Relaxed surfaces of TcTl6HgP8O16F16 (C2/m)

Miller indices refer to the conventional cell with roughly a = 15.1 Å, b = 12.3 Å, c = 8.4 Å, beta = 91.0°. A slab's termination, or an adsorbate's site, needn't be the most stable one. Unless it was free, the lattice is the bulk crystal's, which may come from another functional.

A (21-1) slab (64 F, 4 Hg, 64 O, 32 P, 4 Tc and 24 Tl atoms, net moment 18 μB), relaxed in r2SCAN+rVV10 with the first 118 atoms held:
192
Lattice="14.8733 0 0 5.9048 20.1472 0 0 0 29.6839" pbc="T T F"
O 5.254 11.966 11.986
F 9.821 7.064 12.137
F 14.331 4.57 12.197
O 15.519 7.391 12.198
P 9.14 8.489 12.229
O 16.083 14.136 12.219
F 5.317 17.066 12.239
O 10.979 17.554 12.211
P 19.55 18.514 12.231
O 9.644 2.765 12.287
P 16.586 8.412 12.277
Tl 5.427 8.451 12.253
Tl 12.863 8.451 12.253
O 10.208 9.51 12.308
F 11.396 12.331 12.309
Tl 8.379 18.524 12.253
P 12.082 18.535 12.275
Tl 15.816 18.524 12.253
O 5.779 19.495 12.295
F 11.441 19.982 12.267
F 15.905 9.837 12.369
F 10.243 14.82 12.398
O 5.599 4.935 12.52
F 6.847 2.953 13.308
O 2.794 8.347 13.286
O 13.14 18.516 13.305
P 6.672 4.513 13.446
O 8.036 5.105 13.405
F 7.489 10.812 13.447
P 16.928 14.528 13.379
O 17.717 15.778 13.395
F 8.442 15.922 13.444
F 11.947 0.791 13.452
Tl 2.788 4.552 13.547
Tc 10.225 4.552 13.547
Tl 5.741 14.625 13.547
Hg 13.178 14.625 13.547
P 13.778 4.59 13.649
F 8.503 8.313 13.643
F 18.866 18.438 13.648
O 12.414 3.998 13.69
F 17.913 13.328 13.651
O 8.638 13.472 13.7
P 9.427 14.723 13.716
O 2.783 0.756 13.809
F 13.603 6.15 13.787
O 13.215 10.735 13.79
O 14.851 4.168 14.575
F 16.112 14.431 14.697
F 10.45 19.413 14.726
P 3.864 0.691 14.818
Tl 7.587 0.653 14.842
Tl 15.023 0.653 14.842
O 10.806 6.338 14.808
F 14.914 9.268 14.828
O 5.703 9.756 14.8
Tl 10.539 10.726 14.842
P 14.273 10.716 14.82
Tl 17.976 10.726 14.842
F 14.959 16.919 14.786
O 16.147 19.74 14.787
P 11.31 0.615 14.866
O 4.931 1.713 14.897
F 6.119 4.533 14.898
P 6.805 10.737 14.864
O 15.376 11.697 14.884
F 6.165 12.184 14.856
O 10.272 15.114 14.876
F 10.629 2.04 14.958
F 4.966 7.022 14.987
O 6.227 17.285 15.109
O 12.391 0.549 15.875
O 7.864 10.718 15.894
F 7.476 15.303 15.897
F 2.212 3.015 16.036
P 11.652 6.73 15.968
O 12.441 7.981 15.984
F 3.165 8.124 16.033
F 12.576 13.14 16.041
P 7.3 16.862 16.035
O 8.665 17.455 15.994
Hg 7.901 6.828 16.136
Tl 15.338 6.828 16.136
Tc 10.853 16.901 16.136
Tl 18.29 16.901 16.136
F 3.226 0.515 16.232
F 12.637 5.531 16.24
F 13.59 10.64 16.237
P 14.407 16.94 16.238
O 3.361 5.674 16.289
P 4.15 6.925 16.305
O 13.042 16.347 16.279
O 7.938 2.937 16.379
O 18.285 13.106 16.398
F 14.231 18.499 16.376
O 15.479 16.518 17.164
F 10.836 6.633 17.286
F 5.173 11.616 17.314
F 9.637 1.471 17.417
O 15.299 1.958 17.389
Tl 5.263 2.929 17.431
P 8.997 2.918 17.409
Tl 12.699 2.929 17.431
F 15.761 4.387 17.445
F 9.683 9.122 17.375
O 10.871 11.942 17.376
P 4.492 13.04 17.407
Tl 8.215 13.002 17.431
Tl 15.652 13.002 17.431
O 11.434 18.688 17.397
P 1.529 2.939 17.453
O 10.099 3.899 17.473
O 4.996 7.317 17.465
P 11.938 12.964 17.455
O 5.559 14.062 17.486
F 11.257 14.389 17.547
F 6.748 16.883 17.487
O 15.824 9.487 17.698
F 13.732 10.701 8.118
F 15.482 9.117 8.202
O 2.84 6.502 8.623
O 13.312 16.454 8.736
F 4.797 5.006 9.064
P 14.638 9.978 9.145
F 15.296 15.102 9.319
P 3.87 6.206 9.603
Tl 11.082 16.08 9.568
P 14.483 16.394 9.65
O 15.581 11.026 9.686
F 4.732 13.009 9.796
O 15.399 17.519 9.893
F 4.445 10.671 10.036
F 9.717 1.729 10.055
O 13.833 9.171 10.068
O 4.796 7.162 10.248
O 11.574 13.656 10.214
F 11.788 11.2 10.307
Hg 13.131 1.816 10.616
O 7.741 3.14 10.57
Tl 5.267 2.983 10.672
F 3.231 5.321 10.801
F 17.236 8.632 10.881
Tl 8.554 11.32 10.942
P 4.295 11.97 10.862
F 12.741 18.62 10.861
P 12.187 12.553 10.963
O 17.715 12.186 11.126
Tc 15.702 12.466 11.053
F 13.908 15.927 11.054
P 8.796 2.293 11.157
O 8.079 8.67 11.218
O 13.654 12.515 11.23
O 18.471 18.568 11.243
F 8.16 0.938 11.644
F 6.98 0.375 18.164
O 2.583 2.913 18.488
Tl 12.631 9.352 18.51
O 3.422 9.67 18.514
O 13.025 12.938 18.468
P 12.289 19.118 18.526
Tc 5.723 8.954 18.618
Tl 15.846 18.934 18.597
P 16.909 9.166 18.652
F 17.848 15.725 18.67
F 8.313 2.816 18.816
F 16.979 7.579 18.769
F 3.853 12.881 18.829
P 9.215 9.191 18.872
O 7.906 8.508 18.995
F 8.914 10.733 18.96
O 13.417 18.289 19.039
Hg 7.981 19.57 19.034
O 5.016 4.786 19.345
Tl 13.583 15.415 19.435
O 10.394 8.885 19.702
F 11.398 19.538 19.72
O 16.006 14.549 19.844
O 6.922 12.836 19.948
Tl 5.909 15.149 19.975
F 16.41 9.44 20.105
O 5.904 10.48 20.135
P 17.223 15.357 20.087
Tl 2.556 4.92 20.248
F 6.124 6.784 20.327
F 16.736 16.823 20.439
P 5.551 5.354 20.618
P 6.517 11.666 20.775
F 6.879 4.652 20.991
O 18.338 14.984 20.965
F 7.713 11.214 21.644
O 4.621 5.421 21.766
F 5.567 12.168 21.893

A (21-1) slab (64 F, 4 Hg, 64 O, 32 P, 4 Tc and 24 Tl atoms, net moment 18.1 μB), relaxed in r2SCAN+rVV10 with the first 118 atoms held:
192
Lattice="14.8733 0 0 5.9048 20.1472 0 0 0 29.6839" pbc="T T F"
O 5.254 11.966 11.986
F 9.821 7.064 12.137
F 14.331 4.57 12.197
O 15.519 7.391 12.198
P 9.14 8.489 12.229
O 16.083 14.136 12.219
F 5.317 17.066 12.239
O 10.979 17.554 12.211
P 19.55 18.514 12.231
O 9.644 2.765 12.287
P 16.586 8.412 12.277
Tl 5.427 8.451 12.253
Tl 12.863 8.451 12.253
O 10.208 9.51 12.308
F 11.396 12.331 12.309
Tl 8.379 18.524 12.253
P 12.082 18.535 12.275
Tl 15.816 18.524 12.253
O 5.779 19.495 12.295
F 11.441 19.982 12.267
F 15.905 9.837 12.369
F 10.243 14.82 12.398
O 5.599 4.935 12.52
F 6.847 2.953 13.308
O 2.794 8.347 13.286
O 13.14 18.516 13.305
P 6.672 4.513 13.446
O 8.036 5.105 13.405
F 7.489 10.812 13.447
P 16.928 14.528 13.379
O 17.717 15.778 13.395
F 8.442 15.922 13.444
F 11.947 0.791 13.452
Tl 2.788 4.552 13.547
Tc 10.225 4.552 13.547
Tl 5.741 14.625 13.547
Hg 13.178 14.625 13.547
P 13.778 4.59 13.649
F 8.503 8.313 13.643
F 18.866 18.438 13.648
O 12.414 3.998 13.69
F 17.913 13.328 13.651
O 8.638 13.472 13.7
P 9.427 14.723 13.716
O 2.783 0.756 13.809
F 13.603 6.15 13.787
O 13.215 10.735 13.79
O 14.851 4.168 14.575
F 16.112 14.431 14.697
F 10.45 19.413 14.726
P 3.864 0.691 14.818
Tl 7.587 0.653 14.842
Tl 15.023 0.653 14.842
O 10.806 6.338 14.808
F 14.914 9.268 14.828
O 5.703 9.756 14.8
Tl 10.539 10.726 14.842
P 14.273 10.716 14.82
Tl 17.976 10.726 14.842
F 14.959 16.919 14.786
O 16.147 19.74 14.787
P 11.31 0.615 14.866
O 4.931 1.713 14.897
F 6.119 4.533 14.898
P 6.805 10.737 14.864
O 15.376 11.697 14.884
F 6.165 12.184 14.856
O 10.272 15.114 14.876
F 10.629 2.04 14.958
F 4.966 7.022 14.987
O 6.227 17.285 15.109
O 12.391 0.549 15.875
O 7.864 10.718 15.894
F 7.476 15.303 15.897
F 2.212 3.015 16.036
P 11.652 6.73 15.968
O 12.441 7.981 15.984
F 3.165 8.124 16.033
F 12.576 13.14 16.041
P 7.3 16.862 16.035
O 8.665 17.455 15.994
Hg 7.901 6.828 16.136
Tl 15.338 6.828 16.136
Tc 10.853 16.901 16.136
Tl 18.29 16.901 16.136
F 3.226 0.515 16.232
F 12.637 5.531 16.24
F 13.59 10.64 16.237
P 14.407 16.94 16.238
O 3.361 5.674 16.289
P 4.15 6.925 16.305
O 13.042 16.347 16.279
O 7.938 2.937 16.379
O 18.285 13.106 16.398
F 14.231 18.499 16.376
O 15.479 16.518 17.164
F 10.836 6.633 17.286
F 5.173 11.616 17.314
F 9.637 1.471 17.417
O 15.299 1.958 17.389
Tl 5.263 2.929 17.431
P 8.997 2.918 17.409
Tl 12.699 2.929 17.431
F 15.761 4.387 17.445
F 9.683 9.122 17.375
O 10.871 11.942 17.376
P 4.492 13.04 17.407
Tl 8.215 13.002 17.431
Tl 15.652 13.002 17.431
O 11.434 18.688 17.397
P 1.529 2.939 17.453
O 10.099 3.899 17.473
O 4.996 7.317 17.465
P 11.938 12.964 17.455
O 5.559 14.062 17.486
F 11.257 14.389 17.547
F 6.748 16.883 17.487
O 15.824 9.487 17.698
F 13.727 10.672 8.101
F 15.501 9.118 8.21
O 2.843 6.509 8.62
O 13.309 16.434 8.731
F 4.798 5.011 9.064
P 14.635 9.97 9.141
F 15.243 15.032 9.363
P 3.873 6.213 9.6
Tl 11.072 16.077 9.566
O 15.555 11.039 9.682
P 14.463 16.354 9.664
F 4.62 13.115 9.878
O 15.407 17.453 9.909
F 4.468 10.754 9.974
F 9.715 1.735 10.052
O 13.837 9.157 10.064
O 4.8 7.169 10.243
O 11.528 13.639 10.201
F 11.797 11.189 10.313
Hg 13.128 1.817 10.615
O 7.741 3.146 10.572
Tl 5.267 2.987 10.672
F 3.233 5.332 10.8
F 17.236 8.634 10.881
Tl 8.549 11.321 10.943
P 4.271 11.988 10.884
F 12.742 18.619 10.861
P 12.171 12.555 10.954
Tc 15.689 12.457 11.067
F 13.849 15.92 11.062
P 8.796 2.297 11.156
O 8.078 8.669 11.218
O 17.687 12.1 11.196
O 13.641 12.554 11.207
O 18.471 18.568 11.243
F 8.158 0.941 11.639
F 6.986 0.373 18.154
O 2.583 2.914 18.488
Tl 12.628 9.357 18.513
O 3.42 9.664 18.519
O 13.025 12.937 18.468
P 12.297 19.116 18.522
Tc 5.72 8.954 18.62
Tl 15.877 18.936 18.581
P 16.907 9.163 18.654
F 17.85 15.711 18.666
F 8.313 2.816 18.816
F 16.974 7.575 18.766
F 3.853 12.88 18.829
P 9.213 9.19 18.871
O 7.905 8.506 18.993
F 8.911 10.732 18.959
O 13.425 18.285 19.03
Hg 7.994 19.568 19.038
O 5.008 4.79 19.342
Tl 13.592 15.423 19.434
O 10.392 8.886 19.702
F 11.411 19.54 19.718
O 16.007 14.543 19.847
O 6.93 12.836 19.948
Tl 5.909 15.148 19.974
F 16.405 9.433 20.106
O 5.908 10.482 20.134
P 17.225 15.351 20.085
Tl 2.551 4.916 20.252
F 6.114 6.786 20.33
F 16.74 16.819 20.431
P 5.545 5.353 20.616
P 6.528 11.665 20.774
F 6.876 4.653 20.982
O 18.34 14.981 20.965
F 7.728 11.208 21.635
O 4.618 5.413 21.766
F 5.585 12.165 21.899

A (021) slab (48 F, 3 Hg, 48 O, 24 P, 3 Tc and 18 Tl atoms, net moment 11 μB), relaxed in r2SCAN+rVV10 with the first 67 atoms held:
144
Lattice="12.6335 0 0 3.944 12.402 0 0 0 29.2345" pbc="T T F"
F 11.244 7.019 11.512
F 8.165 2.317 11.844
F 3.771 8.632 11.825
F 3.188 0.981 11.896
O 3.985 3.346 11.866
O 11.364 9.433 12.007
O 10.611 1.985 12.112
O 6.179 8.192 12.171
Tc 6.019 4.217 12.339
Tl 12.336 4.217 12.339
Tl 7.991 10.418 12.339
Tl 14.308 10.418 12.339
O 5.858 0.242 12.506
O 14.06 6.45 12.566
O 4.618 11.403 12.671
O 8.053 5.088 12.812
F 3.872 6.118 12.834
F 8.85 7.453 12.782
F 12.211 12.204 12.853
F 0.794 1.416 13.166
P 6.886 0.113 13.56
P 8.715 6.15 13.617
P 2.495 6.326 13.583
P 0.504 0.004 13.745
F 11.594 0.191 13.996
F 2.409 4.912 14.237
O 9.98 5.915 14.346
F 10.647 11.119 14.266
O 5.616 4.489 14.548
O 7.131 1.134 14.599
O 2.691 7.336 14.647
F 7.648 6.671 14.652
Hg 3.379 2.171 14.815
Tl 9.696 2.171 14.815
Tl 5.351 8.372 14.815
Tl 11.668 8.372 14.815
O 12.262 3.208 15.03
O 8.012 9.408 14.982
F 15.689 10.073 14.977
O 5.087 12.255 15.081
O 13.356 10.829 15.284
F 12.689 5.626 15.364
F 8.294 11.832 15.392
F 7.798 4.152 15.633
P 6.254 4.338 15.884
P 8.208 10.418 16.046
P 14.621 10.594 16.012
P 12.507 4.229 16.069
F 5.964 2.927 16.463
F 11.125 4.54 16.777
F 14.486 9.291 16.847
F 6.83 10.626 16.795
O 15.284 11.656 16.817
O 6.085 5.341 16.958
O 13.534 4.1 17.123
O 9.276 10.294 17.063
Tc 0.74 0.125 17.29
Tl 7.056 0.125 17.29
Tl 2.712 6.326 17.29
Tl 9.028 6.326 17.29
O 8.781 2.357 17.518
O 4.523 8.552 17.458
O 11.972 7.311 17.623
F 3.57 3.361 17.733
O 2.773 0.996 17.763
F 11.227 2.025 17.786
F 6.932 8.112 17.804
F 6.831 10.896 6.439
Hg 9.449 8.246 6.549
F 14.625 10.321 6.835
Tl 4.447 1.002 7.13
F 12.648 4.827 7.054
Tl 9.202 1.901 7.411
Tl 4.617 7.695 7.523
O 9.626 11.42 7.659
O 12.581 9.426 7.832
O 4.845 10.213 7.756
O 10.482 3.974 7.916
P 6.202 10.791 7.87
F 6.998 5.137 8.027
P 14.052 9.517 8.027
O 6.724 2.672 8.062
F 12.608 2.765 8.205
P 11.905 4.18 8.265
O 14.85 8.296 8.26
Tc 10.662 10.125 8.283
F 4.84 4.249 8.37
F 7.165 9.705 8.453
O 6.442 12.085 8.568
P 6.331 3.933 8.742
F 14.336 10.556 9.169
O 12.347 4.868 9.501
O 10.613 8.537 9.688
O 9.41 1.399 9.907
F 4.166 1.828 9.931
Tl 6.891 0.023 9.971
Tl 2.132 5.851 9.998
O 4.92 7.389 10.031
Tl 0.381 0.433 10.122
O 6.491 4.091 10.203
F 12.946 8.281 10.491
F 5.33 9.793 10.496
O 1.886 2.605 10.568
F 9.633 3.75 10.671
P 11.441 8.434 10.926
P 3.238 2.32 11.105
P 9.558 2.266 11.11
P 5.159 8.364 11.121
F 11.965 9.798 17.699
P 3.661 1.975 18.457
P 9.843 2.167 18.541
P 12.025 8.468 18.52
P 5.583 8.598 18.494
O 5.073 1.614 18.7
F 9.757 0.66 19.024
O 5.857 9.841 19.247
O 0.146 0.122 19.344
F 10.702 8.635 19.313
F 5.402 7.406 19.469
O 13.155 8.666 19.512
O 10.02 3.061 19.69
Tl 6.737 3.802 19.662
O 8.42 6.107 19.697
F 2.959 2.375 19.785
O 2.34 5.664 19.775
Tl 8.069 10.747 19.888
Tl 12.58 4.204 19.976
O 4.626 4.753 20.587
Hg 13.09 10.46 20.594
P 0.419 0.534 20.753
O 8.248 8.435 20.817
O 7.483 0.734 20.887
P 3.319 5.377 20.862
P 8.529 6.988 20.893
F 1.836 0.013 21.141
O 12.877 1.929 21.176
F 9.956 6.783 21.504
P 8.539 0.066 21.633
F 16.155 11.973 21.648
F 3.522 6.679 21.692
F 9.796 0.891 21.929
F 2.559 4.539 21.943
F 7.694 6.345 22.032
F 12.1 12.04 23.068

A (11-1) slab (32 F, 2 Hg, 32 O, 16 P, 2 Tc and 12 Tl atoms, net moment 10 μB), relaxed in r2SCAN+rVV10 with the first 54 atoms held:
96
Lattice="9.7647 0 0 1.7276 12.5149 0 0 0 29.1961" pbc="T T F"
P 6.608 2.208 11.435
Tl 4.633 5.364 11.424
Tc 9.515 5.364 11.424
P 2.658 8.52 11.413
Tl 5.496 11.621 11.424
Tl 10.379 11.621 11.424
P 1.674 2.377 11.532
O 8.812 7.514 11.463
O 4.029 8.133 11.81
F 7.353 3.495 11.971
F 2.788 3.3 12.155
O 1.671 1.1 12.278
O 6.872 1.093 12.371
F 6.924 8.579 12.7
F 1.798 8.726 12.699
O 1.157 5.577 13.183
F 3.298 10.894 13.301
O 6.239 5.978 13.602
F 8.265 10.811 13.568
F 5.711 3.619 14.125
F 1.121 3.378 14.287
O 10.895 11.625 14.252
P 1.619 4.868 14.407
O 5.976 11.248 14.379
Tl 3.644 1.788 14.598
Tl 8.526 1.788 14.598
P 6.523 4.902 14.574
Tl 4.508 8.046 14.598
Hg 9.39 8.046 14.598
P 2.492 11.189 14.622
O 3.04 4.843 14.817
P 7.397 11.223 14.789
F 6.166 0.198 14.909
O 7.885 4.467 14.944
F 3.304 12.472 15.071
F 0.751 5.281 15.628
O 2.776 10.113 15.594
F 5.717 5.197 15.895
O 7.859 10.515 16.013
F 7.218 7.366 16.497
F 2.092 7.512 16.497
O 0.416 2.484 16.825
O 5.617 2.477 16.918
F 4.499 0.276 17.041
F 9.7 0.081 17.225
O 4.986 7.959 17.386
P 5.613 1.2 17.664
O 9.968 8.578 17.733
P 0.68 1.369 17.761
Tl 3.519 4.47 17.772
Tl 8.401 4.47 17.772
P 6.358 7.571 17.783
Tl 4.383 10.728 17.772
Tc 9.265 10.728 17.772
F 8.047 5.145 7.007
O 6.762 0.462 7.12
F 7.58 10.669 7.513
O 7.544 7.311 8.086
P 8.404 11.918 8.107
P 7.797 5.867 8.343
Tl 5.715 8.962 8.522
F 6.456 5.193 8.759
Tl 10.008 8.844 8.752
O 9.571 11.289 8.803
F 7.35 12.266 9.239
O 8.851 5.466 9.311
F 2.308 2.162 10.13
F 7.475 1.995 10.151
O 2.37 9.601 10.437
O 7.446 9.464 10.457
F 6.477 7.232 10.795
F 1.943 7.214 10.856
O 5.24 2.627 11.074
P 7.542 8.262 11.331
O 0.457 3.22 11.364
O 6.84 0.374 17.799
P 1.271 7.542 17.847
O 2.059 0.951 18.097
O 0.963 6.154 18.229
F 7.067 8.873 18.331
O 6.64 6.437 18.679
F 2.389 8.13 18.76
F 4.979 1.382 19.071
F 9.596 1.55 19.058
O 1.982 3.511 19.563
O 10.015 10.94 19.776
O 2.813 11.197 19.863
F 9.583 4.336 20.476
Hg 5.422 4.351 20.472
P 1.528 10.922 20.545
P 1.273 3.874 20.824
Tl 2.543 0.949 20.852
F 1.602 9.596 21.331
F 1.818 5.225 21.355
F 11.139 11.913 21.73
O 1.225 2.859 21.898
